Relaxed structures: P2/c Lu2WO6(100) on Fd-3m Si(100)

1 cell of Lu2WO6(100) on 4 of Si(100), with [010] along [001]; the film is strained by +4.3% and −2.2% in the plane and −0.5% along its normal. The learned potential PET-MAD placed the film on the substrate, for up to three pairs of terminations. DFT then relaxed up to 6 Å on each side of the interface, with the rest of the substrate held and the rest of the film rigid, and the same atoms of each slab alone.

The interface (8 H, 24 Lu, 72 O, 68 Si and 12 W atoms), relaxed in r2SCAN+rVV10:
184
Lattice="3.8403 3.8403 0 -7.6806 7.6806 0 0 0 60.48" pbc="T T F"
H -1.918 5.5 7.33
H 1.923 5.5 7.33
H -5.758 9.34 7.33
H -1.918 9.34 7.33
H -1.926 3.691 8.48
H 1.915 3.691 8.48
H -5.766 7.531 8.48
H -1.926 7.531 8.48
Si -1.92 2.223 8.704
Si 1.92 2.223 8.704
Si -5.761 6.063 8.704
Si -1.92 6.063 8.704
Si -0.001 1.896 9.995
Si -3.842 5.736 9.995
Si -0.001 5.736 9.995
Si -3.842 9.576 9.995
Si 0 3.818 11.351
Si -3.84 7.658 11.351
Si 0 7.658 11.351
Si -3.84 11.498 11.351
Si -1.921 3.842 12.707
Si 1.92 3.842 12.707
Si -5.761 7.683 12.707
Si -1.921 7.683 12.707
Si -1.92 1.92 14.062
Si 1.92 1.92 14.062
Si -5.76 5.76 14.062
Si -1.92 5.76 14.062
Si 0 1.92 15.42
Si -3.84 5.76 15.42
Si 0 5.76 15.42
Si -3.84 9.601 15.42
Si 0 0 16.777
Si -3.84 3.84 16.777
Si 0 3.84 16.777
Si -3.84 7.681 16.777
Si -1.92 3.84 18.135
Si 1.92 3.84 18.135
Si -5.76 7.681 18.135
Si -1.92 7.681 18.135
Si -1.92 1.92 19.493
Si 1.92 1.92 19.493
Si -5.76 5.76 19.493
Si -1.92 5.76 19.493
Si 0 1.92 20.851
Si -3.84 5.76 20.851
Si 0 5.76 20.851
Si -3.84 9.601 20.851
Si 0 0 22.208
Si -3.84 3.84 22.208
Si 0 3.84 22.208
Si -3.84 7.681 22.208
Si -1.92 3.84 23.566
Si 1.92 3.84 23.566
Si -5.76 7.681 23.566
Si -1.92 7.681 23.566
Si -1.92 1.92 24.924
Si 1.92 1.92 24.924
Si -5.76 5.76 24.924
Si -1.92 5.76 24.924
Si -0.001 5.771 26.238
Si -3.847 9.602 26.231
Si 0.005 1.957 26.333
Si -3.835 5.717 26.335
Si -3.824 7.717 27.599
Si -3.843 11.482 27.613
Si -0.016 3.952 27.676
Si 0.06 7.577 27.704
Si -5.746 7.663 28.94
Si 1.93 3.926 28.988
Si -1.92 7.604 28.987
Si -1.884 3.883 29.178
Si 1.276 1.972 30.022
Si -5.187 5.696 30.203
Si -1.054 1.937 30.305
Si -2.637 5.787 30.414
O 3.36 3.454 31.417
O -2.264 9.352 31.574
Lu -4.425 8.938 31.83
O -1.053 1.954 32.072
O -3.928 7.002 32.505
O -2.524 4.197 33.04
W 3.367 4.153 33.045
W -2.366 6.055 33.094
O -6.206 8.228 33.066
O -0.514 5.73 33.343
Lu -0.498 3.572 33.555
Lu -5.572 6.057 33.602
O 1.667 3.664 33.721
O -3.944 9.982 33.698
O -1.832 7.73 33.906
O -0.185 1.626 34.574
O -3.627 5.693 34.63
Lu 0.095 7.289 34.889
Lu -5.636 9.395 35.076
O -1.558 3.656 35.451
O -5.662 7.216 35.48
O 0.492 5.342 35.992
O -3.596 8.991 36.124
Lu -1.211 1.632 36.516
O 2.67 3.274 36.509
Lu -3.611 6.837 36.51
O -1.4 6.823 36.517
W -1.054 4.876 37.001
W -3.039 10.561 36.971
O 0.907 1.026 37.083
O -2.971 4.762 37.161
O -5.321 5.968 37.63
O -0.317 3.305 37.657
O 1.826 4.882 38.487
O -3.071 7.657 38.505
Lu 1.687 2.612 38.597
Lu -0.764 7.851 38.593
O -0.898 5.579 38.702
O -3.688 10.487 38.683
O -2.596 3.321 39.528
O -5.277 8.336 39.558
O 0.03 1.887 40.065
O -3.905 5.618 40.084
W 1.951 5.585 40.189
W -3.735 7.568 40.22
O 2.32 3.619 40.656
Lu -1.736 4.996 40.702
O -1.799 7.194 40.673
Lu -6.989 7.433 40.688
O 0.424 5.05 41.136
O -3.196 9.143 41.121
O -1.4 2.943 41.764
O -4.913 7.091 41.778
Lu 0.8 3.062 42.183
Lu -1.206 8.731 42.175
O 0.668 0.861 42.58
O -2.842 5.015 42.59
O -0.825 6.749 43.223
O -4.891 10.33 43.241
Lu -2.505 2.957 43.651
O 1.401 4.604 43.675
Lu -4.938 8.199 43.667
O -2.727 8.178 43.7
W 3.332 4.225 44.135
W -2.352 6.208 44.165
O -0.337 2.34 44.271
O -4.271 6.062 44.292
O -1.645 4.633 44.825
O -6.649 7.297 44.798
O 0.497 6.211 45.655
O -4.4 8.986 45.673
Lu 0.359 3.941 45.765
Lu -2.092 9.179 45.761
O 2.664 4.135 45.851
O -2.226 6.908 45.87
O 1.075 1.984 46.726
O -3.924 4.649 46.696
O -1.299 3.216 47.233
O -5.234 6.947 47.252
W 0.622 6.914 47.357
W -5.064 8.897 47.389
Lu -0.621 1.074 47.836
O 0.97 4.976 47.828
Lu -3.087 6.33 47.921
O -3.101 8.51 47.867
O -4.5 10.467 48.223
O -0.9 6.472 48.406
O -2.692 4.269 48.946
O -6.23 8.431 48.951
Lu -2.508 10.067 49.323
Lu -0.499 4.523 49.468
O -0.542 2.262 49.719
O -4.21 6.293 49.803
O 1.609 4.1 50.248
O -2.156 7.906 50.638
Lu -3.835 4.316 50.796
O -4.023 9.654 50.837
Lu 1.5 1.987 51.008
W -1.75 1.881 51.097
O 0.203 5.957 51.085
O -1.721 3.717 51.362
W -3.699 7.509 51.63
O -5.613 7.565 51.628
O -0.542 1.25 52.263
O -3.452 5.874 52.28
Lu -3.744 10.587 52.713
O 1.988 2.663 52.863
O -3.311 8.45 53.1

The strained slab of P2/c Lu2WO6(100) alone (24 Lu, 72 O and 12 W atoms), relaxed in r2SCAN+rVV10:
108
Lattice="3.8403 3.8403 0 -7.6806 7.6806 0 0 0 35.84" pbc="T T F"
O 2.905 3.324 7.064
O -2.478 9.081 7.347
Lu -4.416 8.89 7.46
O -0.838 2.066 7.878
O -3.811 6.691 7.916
W 3.247 4.271 8.542
O -6.339 8.053 8.533
O -2.595 4.223 8.773
O -0.675 5.795 9.11
W -2.569 6.059 9.053
Lu -5.807 5.962 9.159
O -4.107 9.845 9.326
Lu -0.491 3.608 9.365
O 1.667 3.848 9.481
O -2.066 7.682 9.883
O -0.098 1.643 10.328
O -3.749 5.666 10.436
Lu 0.03 7.226 10.647
Lu -5.638 9.418 10.804
O -1.645 3.646 11.201
O -5.716 7.22 11.174
O 0.443 5.312 11.708
O -3.635 9.004 11.892
Lu -1.208 1.616 12.209
O 2.647 3.281 12.25
O -1.418 6.819 12.287
Lu -3.649 6.887 12.291
W -3.051 10.581 12.702
W -1.091 4.869 12.766
O 0.893 1.029 12.852
O -2.996 4.788 12.927
O -0.33 3.317 13.4
O -5.334 5.981 13.373
O 1.813 4.895 14.23
O -3.084 7.67 14.248
Lu 1.674 2.625 14.34
Lu -0.777 7.863 14.336
O -0.911 5.592 14.445
O -3.701 10.5 14.426
O -2.609 3.333 15.271
O -5.29 8.348 15.301
O 0.016 1.9 15.808
O -3.918 5.63 15.827
W 1.938 5.597 15.932
W -3.748 7.581 15.963
O 2.307 3.631 16.399
Lu -1.749 5.009 16.445
O -1.813 7.207 16.416
Lu -7.003 7.445 16.431
O 0.41 5.063 16.879
O -3.209 9.156 16.864
O -1.413 2.955 17.507
O -4.926 7.103 17.521
Lu 0.786 3.075 17.926
Lu -1.219 8.744 17.918
O 0.655 0.874 18.323
O -2.855 5.027 18.333
O -0.838 6.761 18.966
O -4.904 10.343 18.984
Lu -2.518 2.969 19.395
O 1.388 4.616 19.418
Lu -4.951 8.211 19.411
O -2.74 8.19 19.443
W 3.319 4.238 19.879
W -2.366 6.22 19.909
O -0.35 2.352 20.015
O -4.284 6.074 20.035
O -6.662 7.309 20.541
O -1.659 4.646 20.568
O 0.484 6.223 21.398
O -4.413 8.998 21.416
Lu 0.345 3.953 21.508
Lu -2.105 9.192 21.504
O 2.651 4.148 21.594
O -2.24 6.92 21.613
O -3.937 4.662 22.439
O 1.062 1.997 22.469
O -1.312 3.228 22.976
O -5.247 6.959 22.995
W 0.609 6.926 23.101
W -5.077 8.909 23.132
Lu -0.634 1.086 23.579
O 0.956 4.989 23.571
O -3.115 8.522 23.61
Lu -3.1 6.343 23.664
O -4.513 10.479 23.966
O -0.913 6.484 24.149
O -2.706 4.281 24.689
O -6.243 8.444 24.694
Lu -2.521 10.079 25.066
Lu -0.512 4.535 25.211
O -0.555 2.274 25.462
O -4.223 6.306 25.546
O 1.596 4.113 25.991
O -2.17 7.918 26.381
Lu -3.848 4.329 26.539
O -4.036 9.666 26.58
W -1.763 1.893 26.84
Lu 1.487 2 26.751
O 0.19 5.969 26.828
O -1.734 3.729 27.105
W -3.713 7.521 27.373
O -5.626 7.578 27.371
O -0.556 1.262 28.006
O -3.465 5.886 28.023
Lu -3.758 10.599 28.457
O 1.975 2.676 28.606
O -3.324 8.462 28.843

The interface (8 H, 24 Lu, 72 O, 68 Si and 12 W atoms), relaxed in r2SCAN+rVV10:
184
Lattice="3.8403 3.8403 0 -7.6806 7.6806 0 0 0 60.48" pbc="T T F"
H -1.918 5.5 7.206
H 1.923 5.5 7.206
H -5.758 9.34 7.206
H -1.918 9.34 7.206
H -1.926 3.691 8.356
H 1.915 3.691 8.356
H -5.766 7.531 8.356
H -1.926 7.531 8.356
Si -1.92 2.223 8.579
Si 1.92 2.223 8.579
Si -5.761 6.063 8.579
Si -1.92 6.063 8.579
Si -0.001 1.896 9.871
Si -3.842 5.736 9.871
Si -0.001 5.736 9.871
Si -3.842 9.576 9.871
Si 0 3.818 11.227
Si -3.84 7.658 11.227
Si 0 7.658 11.227
Si -3.84 11.498 11.227
Si -1.921 3.842 12.583
Si 1.92 3.842 12.583
Si -5.761 7.683 12.583
Si -1.921 7.683 12.583
Si -1.92 1.92 13.938
Si 1.92 1.92 13.938
Si -5.76 5.76 13.938
Si -1.92 5.76 13.938
Si 0 1.92 15.296
Si -3.84 5.76 15.296
Si 0 5.76 15.296
Si -3.84 9.601 15.296
Si 0 0 16.653
Si -3.84 3.84 16.653
Si 0 3.84 16.653
Si -3.84 7.681 16.653
Si -1.92 3.84 18.011
Si 1.92 3.84 18.011
Si -5.76 7.681 18.011
Si -1.92 7.681 18.011
Si -1.92 1.92 19.369
Si 1.92 1.92 19.369
Si -5.76 5.76 19.369
Si -1.92 5.76 19.369
Si 0 1.92 20.727
Si -3.84 5.76 20.727
Si 0 5.76 20.727
Si -3.84 9.601 20.727
Si 0 0 22.084
Si -3.84 3.84 22.084
Si 0 3.84 22.084
Si -3.84 7.681 22.084
Si -1.92 3.84 23.442
Si 1.92 3.84 23.442
Si -5.76 7.681 23.442
Si -1.92 7.681 23.442
Si -1.92 1.92 24.8
Si 1.92 1.92 24.8
Si -5.76 5.76 24.8
Si -1.92 5.76 24.8
Si -0.001 5.747 26.08
Si -3.822 9.606 26.136
Si -0.004 1.922 26.204
Si -3.867 5.758 26.219
Si -0.005 3.916 27.501
Si -7.633 7.637 27.547
Si -0.055 7.57 27.489
Si -3.86 7.75 27.552
Si -1.98 3.886 28.819
Si 1.933 3.855 28.866
Si -1.954 7.535 28.917
Si -5.742 7.783 28.996
Si -1.142 1.967 29.928
Si -5.125 5.714 29.974
Si 1.231 2.102 30.292
Si -2.711 5.627 30.27
O -2.03 9.615 31.449
O -1.682 1.976 31.509
Lu 0.174 6.662 31.629
O 1.356 2.505 31.941
O -0.481 4.829 32.528
O -1.554 7.341 32.538
W -0.497 2.984 32.902
O -4.183 8.78 33.006
W -2.344 8.987 33.177
O -2.563 3.407 33.388
Lu 2.774 3.137 33.548
Lu -2.378 5.621 33.639
O -6.58 6.927 33.73
O -0.822 1.446 33.92
O -4.472 5.652 33.954
O 0.858 3.582 34.483
O -2.694 7.75 34.698
Lu -4.904 7.613 34.985
Lu 1.086 5.765 35.065
O -1.128 5.699 35.382
O -4.78 9.82 35.457
O -3.183 3.996 36.029
O -6.835 8.046 36.114
O -1.288 2.531 36.541
Lu 0.913 2.516 36.458
O -5.379 6.115 36.542
Lu -1.51 7.778 36.492
W -1.645 4.516 36.968
W -3.515 10.325 37.007
O 0.313 4.637 37.071
O -3.613 8.396 37.152
O 2.605 3.386 37.647
O -2.412 6.063 37.62
O 0.342 1.689 38.477
O -0.723 8.313 38.495
Lu 1.912 5.39 38.588
Lu -4.37 6.78 38.583
O -1.733 3.855 38.674
O -6.641 6.646 38.692
O -0.044 6.106 39.549
O -5.06 8.788 39.519
O 1.187 3.733 40.056
O -2.763 7.479 40.075
W 1.045 1.814 40.18
W -0.812 7.649 40.211
O -0.922 2.183 40.647
Lu -0.947 4.394 40.679
O -5.027 5.744 40.664
Lu -3.384 9.648 40.693
O -3.077 4.348 41.112
O -7.17 7.967 41.127
O 2.243 2.303 41.755
O -1.29 6.471 41.769
Lu 2.362 4.503 42.174
Lu -3.49 6.337 42.165
O 0.161 4.371 42.571
O -3.366 8.541 42.58
O -1.89 2.652 43.231
O -5.472 6.719 43.214
Lu -5.424 8.879 43.642
O 0.063 1.263 43.666
O -4.043 4.817 43.691
Lu -0.182 6.446 43.658
W -0.315 3.195 44.126
W -2.172 9.031 44.156
O 1.64 3.366 44.262
O -2.319 7.112 44.282
O -1.084 4.734 44.788
O -3.747 9.738 44.816
O -6.01 8.041 45.646
O 0.605 6.984 45.664
O -0.405 2.527 45.842
Lu 3.241 4.062 45.756
Lu -3.042 5.451 45.751
O -5.313 5.317 45.861
O 1.284 4.778 46.717
O -3.731 7.459 46.687
O -1.434 6.15 47.243
O -5.165 10.085 47.224
W -5.307 8.166 47.348
W 0.516 6.32 47.379
O -3.7 4.452 47.842
O 0.422 0.839 47.855
Lu 0.433 3.044 47.902
Lu -2.06 8.331 47.88
O -1.773 2.997 48.28
O -5.748 6.631 48.325
O -0.001 5.152 48.938
O -4.04 8.679 48.932
Lu -2.184 5.061 49.26
Lu -3.929 10.898 49.491
O 1.575 3.141 49.704
O -1.916 7.256 49.852
O -0.505 1.347 50.649
Lu 1.231 5.03 50.678
O -4.082 5.463 50.675
O -2.454 3.466 50.85
O -6.132 7.634 50.845
Lu -3.997 7.689 50.809
O -4.691 9.644 51.51
W 1.144 1.699 51.606
W -0.779 7.792 51.602
O -0.764 5.854 51.656
O 0.493 3.527 52.101
O -2.357 8.115 52.294
Lu -1.479 4.123 52.512
O -3.605 4.152 53.102
O 0.82 1.183 53.2

The strained slab of P2/c Lu2WO6(100) alone (24 Lu, 72 O and 12 W atoms), relaxed in r2SCAN+rVV10:
108
Lattice="3.8403 3.8403 0 -7.6806 7.6806 0 0 0 35.84" pbc="T T F"
O -1.796 2.581 6.954
Lu -0.246 6.684 7.632
O -1.131 8.69 7.606
O 0.95 2.63 7.78
O -2.31 6.72 8.233
W -0.709 2.869 8.339
O -0.761 4.733 8.482
O -4.326 8.61 8.664
W -2.449 8.587 8.912
O -6.629 6.65 9.12
O -2.865 3.222 9.226
Lu 2.68 2.972 9.301
O -1.018 1.381 9.41
Lu -2.715 5.318 9.76
O -4.878 5.15 10.158
O 0.823 3.504 10.333
O -3.007 7.466 10.499
Lu -5.197 7.476 10.55
Lu 1.007 5.598 10.868
O -1.154 5.694 11.19
O -4.86 9.635 11.204
O -7.065 7.949 11.662
O -3.183 4.029 11.77
Lu 0.854 2.422 12.208
Lu -1.567 7.831 12.158
O -1.35 2.493 12.297
O -5.451 6.21 12.36
W -1.666 4.509 12.77
W -3.583 10.273 12.789
O 0.278 4.582 12.871
O -3.588 8.407 12.985
O 2.553 3.359 13.416
O -2.464 6.035 13.389
O 0.29 1.661 14.246
O -0.775 8.285 14.264
O -1.785 3.828 14.443
Lu 1.86 5.363 14.357
Lu -4.422 6.752 14.352
O -2.853 10.458 14.461
O -0.096 6.079 15.318
O -5.112 8.76 15.288
O 1.135 3.705 15.825
O -2.814 7.451 15.844
W 0.993 1.786 15.949
W -0.864 7.621 15.98
O -0.973 2.155 16.416
Lu -0.999 4.367 16.448
O -5.079 5.716 16.433
Lu -3.436 9.62 16.462
O -3.129 4.32 16.881
O -7.222 7.939 16.896
O 2.191 2.276 17.524
O -1.341 6.443 17.538
Lu 2.31 4.475 17.943
Lu -3.542 6.31 17.934
O 0.109 4.344 18.34
O -3.417 8.514 18.349
O -1.942 2.625 19
O -5.524 6.691 18.983
O 0.012 1.236 19.434
Lu -0.233 6.418 19.427
Lu -5.476 8.851 19.411
O -4.095 4.789 19.46
W -0.367 3.167 19.895
W -2.224 9.004 19.925
O 1.588 3.338 20.031
O -2.371 7.085 20.052
O -1.135 4.707 20.558
O -3.799 9.711 20.584
O 0.554 6.956 21.433
O -6.062 8.013 21.415
Lu 3.189 4.034 21.525
Lu -3.094 5.424 21.52
O -0.457 2.499 21.611
O -1.524 9.13 21.63
O 1.232 4.75 22.486
O -3.783 7.432 22.456
O -1.486 6.122 23.012
O -5.217 10.057 22.993
W 0.465 6.292 23.148
W -5.359 8.138 23.117
O 0.37 0.811 23.624
O -3.751 4.425 23.611
Lu -2.112 8.303 23.649
Lu 0.381 3.016 23.671
O -1.825 2.969 24.049
O -5.8 6.604 24.094
O -0.053 5.124 24.707
O -4.092 8.652 24.701
Lu -2.236 5.033 25.029
Lu -3.981 10.87 25.26
O 1.523 3.113 25.473
O -1.968 7.228 25.621
O -0.557 1.32 26.418
Lu 1.179 5.002 26.447
O -4.134 5.436 26.444
O -2.506 3.438 26.619
O -6.184 7.606 26.614
Lu -4.049 7.661 26.578
O -4.743 9.616 27.279
W 1.093 1.671 27.375
O -0.816 5.827 27.425
W -0.831 7.764 27.371
O 0.441 3.499 27.87
O -2.409 8.087 28.063
Lu -1.531 4.095 28.281
O -3.657 4.124 28.872
O 0.768 1.156 28.969
